Relaxed surfaces of Ba10Ga4O (I222)

Miller indices refer to the conventional cell with roughly a = 17.2 Å, b = 8.4 Å, c = 7.9 Å. A slab's termination, or an adsorbate's site, needn't be the most stable one. Unless it was free, the lattice is the bulk crystal's, which may come from another functional.

A (211) slab (30 Ba, 12 Ga and 3 O atoms, net moment 7 μB), relaxed in r2SCAN+rVV10 with the first 15 atoms held:
45
Lattice="10.5846 0 0 0.5311 11.5867 0 0 0 29.2984" pbc="T T F"
Ba 2.041 5.927 12.74
Ba 5.281 7.425 13.001
Ba 1.698 9.862 13.541
Ba 8.269 10.747 13.777
Ba 2.773 2.048 13.904
O 3.039 7.841 13.904
Ba 8.394 4.936 14.032
Ga 9.947 2.029 15.053
Ga 5.07 10.722 15.068
Ga 4.73 4.79 15.172
Ga 10.135 7.691 15.163
Ba 6.118 1.895 16.089
Ba 1.317 4.775 16.324
Ba 3.136 8.151 16.335
Ba 7.102 7.655 16.559
Ba 3.985 2.325 7.518
Ba 7.063 10.047 7.645
Ba 7.979 2.571 8.129
O 5.749 3.52 8.589
Ba 5.685 5.993 8.833
Ba 1.07 5.17 9.026
Ba 1.35 10.775 9.077
Ga 2.986 7.95 10.219
Ga 8.427 11.268 10.292
Ga 2.426 1.99 10.417
Ga 8.565 4.952 10.57
Ba 9.38 8.061 11.011
Ba 4.976 10.834 11.068
Ba 5.71 3.002 11.212
Ba 9.967 2.087 11.698
Ba 9.759 11.096 17.771
Ba 1.956 1.364 17.939
Ba 5.142 4.806 18.476
Ba 5.239 10.382 18.591
O 10.412 1.149 19.275
Ba 10.225 7.21 19.35
Ga 1.947 9.595 19.263
Ba 9.16 3.229 19.38
Ga 6.36 1.403 19.505
Ga 2.008 4.489 19.754
Ga 6.74 7.58 19.782
Ba 3.553 7.381 21.122
Ba 0.539 0.305 21.378
Ba 4.35 2.715 21.624
Ba 7.536 10.26 21.562

A (211) slab (60 Ba, 24 Ga and 6 O atoms, net moment 13.2 μB), relaxed in r2SCAN+rVV10 with the first 38 atoms held:
90
Lattice="11.5988 0 0 -0.9693 21.147 0 0 0 30.3186" pbc="T T F"
Ba 2.173 8.805 12.27
Ba 1.688 19.379 12.27
Ba 8.77 1.497 12.516
Ba 5.315 3.159 12.505
Ba 8.286 12.07 12.516
Ba 4.83 13.732 12.505
Ba 7.972 8.086 12.74
Ba 7.488 18.659 12.74
Ba 0.215 5.647 13.76
Ba -0.269 16.22 13.76
Ba 1.859 2.479 14.022
Ba 1.375 13.053 14.022
Ba 4.13 6.17 14.561
Ba 3.646 16.744 14.561
Ba 4.83 10.22 14.797
Ba 4.346 20.794 14.797
O 2.173 4.738 14.925
Ba 7.972 4.738 14.925
O 1.688 15.312 14.925
Ba 7.488 15.312 14.925
Ba 10.63 9.829 15.052
Ba 10.145 20.403 15.052
Ga 5.144 2.841 16.089
Ga 7.798 8.144 16.073
Ga 4.659 13.415 16.089
Ga 7.313 18.718 16.073
Ga 10.801 2.909 16.192
Ga 1.863 8.216 16.183
Ga 10.316 13.482 16.192
Ga 1.378 18.79 16.183
Ba 7.972 1.39 17.11
Ba 7.488 11.964 17.11
Ba 10.63 6.317 17.344
Ba 10.145 16.891 17.344
Ba 2.486 4.656 17.356
Ba 2.002 15.229 17.356
Ba 2.173 0.671 17.579
Ba 1.688 11.244 17.579
Ba 2.638 4.596 7.83
Ba 7.857 3.449 8.758
Ba 7.349 13.99 8.779
Ba 8.022 10.045 9.187
Ba 7.604 20.617 9.187
Ba 3.849 0.801 9.332
Ba 3.31 11.72 9.491
O 8.664 12.273 9.721
O 9.147 1.703 9.76
Ba 10.538 17.125 10.009
Ba -0.026 2.166 10.121
Ba 10.899 6.61 10.069
Ba -0.553 12.79 10.093
Ba 4.547 17.13 10.244
Ba 5.171 6.716 10.367
Ga 2.331 4.892 11.097
Ga 1.864 15.186 11.219
Ga 5.32 10.12 11.472
Ga 4.837 20.528 11.459
Ga 8.077 4.996 11.607
Ga 10.696 9.719 11.565
Ga 7.628 15.582 11.557
Ga 10.229 20.212 11.551
Ba 6.727 16.186 18.51
Ba 5.048 8.706 18.704
Ba 4.963 19.292 18.804
Ba 7.132 5.439 18.86
Ba 10.816 2.481 19.546
Ba 4.39 13.274 19.59
Ba 4.772 2.576 19.801
Ba 8.929 8.942 19.815
Ba 10.003 13.185 19.918
O 6.896 7.627 20.007
Ba 1.046 18.63 19.975
O 6.705 18.084 20.211
Ba 8.629 19.579 20.304
Ga 3.884 5.865 20.431
Ga 3.669 16.56 20.406
Ga 7.505 1.027 20.487
Ba 1.339 8.088 20.557
Ga 6.866 11.456 20.585
Ga 10.091 16.417 20.627
Ga 10.297 5.613 20.75
Ga 2.092 0.881 20.838
Ga 1.532 11.72 20.763
Ba 1.296 14.955 22.093
Ba 6.584 16.643 22.101
Ba 1.723 4.076 22.197
Ba 6.296 7.256 22.254
Ba 3.915 20.778 22.38
Ba 8.412 3.294 22.567
Ba 4.144 11.053 22.639

A (201) slab (40 Ba, 16 Ga and 4 O atoms, net moment 7.6 μB), relaxed in r2SCAN+rVV10 with the first 30 atoms held:
60
Lattice="8.5374 0 0 0 23.6682 0 0 0 26.1216" pbc="T T F"
Ba 1.117 19.581 10.837
Ba 3.152 7.368 11.264
Ba 0 10.805 11.307
Ba 4.269 22.786 11.437
Ga 6.497 2.241 11.587
Ba 0 5.209 11.592
O 4.269 5.209 11.592
Ga 6.497 8.178 11.598
Ga 6.309 14.078 11.583
Ba 4.269 17.043 11.592
Ga 6.309 20.008 11.601
Ba 4.269 11.301 11.747
Ba 3.152 3.05 11.92
Ba 0 23.282 11.877
Ba 1.117 14.506 12.347
Ba 5.386 5.142 13.775
Ba 7.421 16.597 14.202
Ba 4.269 20.034 14.244
Ba 0 8.347 14.375
Ba 0 2.605 14.529
Ga 2.04 5.57 14.539
Ga 2.229 11.47 14.524
O 0 14.439 14.529
Ba 4.269 14.439 14.529
Ga 2.229 17.407 14.535
Ga 2.04 23.308 14.52
Ba 0 20.53 14.684
Ba 4.269 8.843 14.814
Ba 7.421 12.28 14.857
Ba 5.386 0.067 15.284
Ba 2.2 19.107 7.42
Ba 3.638 1.441 7.848
Ba 1.054 7.693 7.877
Ba 0.309 13.275 8.168
Ba 7.13 21.197 8.342
Ba 5.484 9.462 8.404
O 0.037 19.25 8.388
Ba 8.342 1.963 8.734
Ba 4.323 13.858 8.697
Ga 1.999 4.579 8.9
Ga 2.414 10.711 8.983
Ba 7.372 17.206 9.133
Ga 1.734 22.71 9.086
Ga 2.014 16.188 9.252
Ba 5.37 5.067 9.438
Ba 1.101 14.581 16.684
Ga 6.283 3.46 16.87
Ba 3.104 2.442 16.988
Ga 6.003 20.606 17.035
Ga 6.682 8.937 17.139
Ga 6.268 15.069 17.221
Ba 0.054 5.79 17.424
Ba 4.073 17.685 17.387
O 4.306 0.398 17.734
Ba 1.215 10.186 17.718
Ba 2.861 22.119 17.78
Ba 4.577 6.373 17.953
Ba 5.323 11.954 18.245
Ba 7.907 18.207 18.273
Ba 6.469 0.54 18.701

A (310) slab (30 Ba, 12 Ga and 3 O atoms, net moment 5.5 μB), relaxed in r2SCAN+rVV10 with the first 15 atoms held:
45
Lattice="7.8515 0 0 3.9257 15.5691 0 0 0 29.7233" pbc="T T F"
Ba 3.926 7.022 12.755
Ba 7.851 7.022 12.755
Ga 5.886 4.079 13.425
Ba 9.529 10.41 13.398
Ba 3.926 0.861 14.161
Ba 7.851 0.749 14.322
Ga 9.817 13.632 14.621
Ba 6.174 12.247 14.669
O 7.851 10.533 15.183
Ga 1.965 7.435 15.746
Ba 6.174 8.82 15.698
Ba 3.926 4.749 16.044
Ba 7.851 4.637 16.205
Ga 1.96 1.419 16.941
Ba 9.529 10.657 16.968
Ba 0.974 2.565 7.627
Ba 4.502 13.74 7.71
Ba 8.303 15.037 7.759
Ga 9.835 12.351 9.116
Ba 6.294 5.399 9.421
Ba 3.653 9.419 9.391
Ba 7.682 9.851 9.397
O 7.613 3.394 9.486
Ga 2.008 0.297 10.121
Ga 9.528 6.849 10.065
Ba 6.244 1.671 10.655
Ba 1.779 3.569 11.242
Ba 7.906 13.477 11.408
Ba 4.047 13.211 11.547
Ga 5.684 9.981 12.138
Ba 3.839 13.87 17.589
Ba 7.754 14.138 17.575
Ba 5.858 1.832 17.967
Ga 5.646 11.022 18.612
Ba 3.847 7.922 18.676
Ga 5.821 5.06 18.982
Ba 1.943 4.281 19.665
Ba 7.375 8.091 19.886
Ga 9.924 10.081 20.243
Ga 9.731 15.077 20.243
Ba 1.882 0.571 20.531
O 2.85 2.675 21.127
Ba 7.864 12.359 21.128
Ba 3.91 12.398 21.314
Ba 5.14 2.79 21.656

A (301) slab (30 Ba, 12 Ga and 3 O atoms, net moment 5.6 μB), relaxed in r2SCAN+rVV10 with the first 15 atoms held:
45
Lattice="8.5374 0 0 -4.2687 14.7344 0 0 0 29.4247" pbc="T T F"
Ba 4.269 2.919 12.618
Ga 2.229 5.551 12.857
Ba -1.117 6.278 13.345
O 0 8.459 13.454
Ba 4.269 8.459 13.454
Ba -1.117 10.639 13.564
Ga 2.229 11.367 14.052
Ba 4.269 13.999 14.291
Ba 0 14.397 14.821
Ga 6.309 2.417 15.213
Ba 1.117 7.958 15.58
Ba 4.269 5.321 15.814
Ba 1.117 2.684 16.047
Ga -2.229 8.225 16.414
Ba 4.269 10.979 16.807
Ba 4.111 9.157 7.706
Ba 6.675 0.099 7.787
Ba -0.753 12.015 8.181
O 0.137 14.272 8.433
Ba 2.928 1.399 8.828
Ba -0.722 5.71 8.894
Ga 2.369 11.546 8.879
Ga 6.02 2.942 9.727
Ba 4.054 5.781 10.082
Ga -2.468 8.57 10.417
Ba 4.655 11.823 11.068
Ba 1.046 13.874 11.064
Ba 1.039 8.864 11.189
Ba -0.021 2.579 11.934
Ga -2.056 14.657 11.926
Ga -2.347 13.775 17.203
Ba -0.18 11.25 17.581
Ba 7.313 0.464 18.036
Ba -1.251 4.496 18.066
O 0.36 2.413 18.481
Ba 3.24 1.766 18.646
Ga 2.482 5.292 18.83
Ba 4.545 7.998 19.266
Ga 2.387 10.734 19.633
Ba 0.53 7.875 20.038
Ba -3.528 12.576 20.425
Ga 5.846 1.6 20.769
Ba 0.391 2.761 20.893
Ba 0.784 13.185 21.326
Ba 4.541 4.459 21.484
